Relaxed structures from a DFT study of the gas-phase ligand exchange Pt(MeCp)(CH3)3 + BH3 → PtH(MeCp)(CH3)2 + BH2CH3

They can include metastable forms and fragments. Learned potentials proposed many of the starting structures.

The products' complex (1 B, 9 C, 19 H and 1 Pt atoms, singlet), relaxed in ωB97X-D3(BJ):
30
pbc="F F F"
Pt -0.492 -0.3 -0.152
C -2.186 0.078 -1.262
H -3.05 0.147 -0.584
H -2.108 1.013 -1.831
H -2.343 -0.751 -1.968
C -0.713 1.648 0.466
H -0.835 2.334 -0.381
H -1.596 1.725 1.119
H 0.191 1.934 1.023
C 1.352 1.895 -2.515
H 2.327 2.306 -2.838
H 0.835 1.559 -3.429
H 0.787 2.737 -2.085
C 0.756 -0.208 2.968
H -0.029 0.505 3.258
H 1.017 -0.807 3.856
H 1.647 0.361 2.665
C 0.292 -1.099 1.856
C 1.095 -1.645 0.823
H 2.158 -1.459 0.681
C 0.265 -2.472 -0.021
H 0.6 -3.034 -0.892
C -1.052 -2.429 0.497
H -1.922 -2.932 0.077
C -1.061 -1.548 1.632
H -1.917 -1.328 2.269
B 1.677 0.731 -1.475
H 0.136 0.304 -1.472
H 2.074 1.052 -0.383
H 2.095 -0.319 -1.902
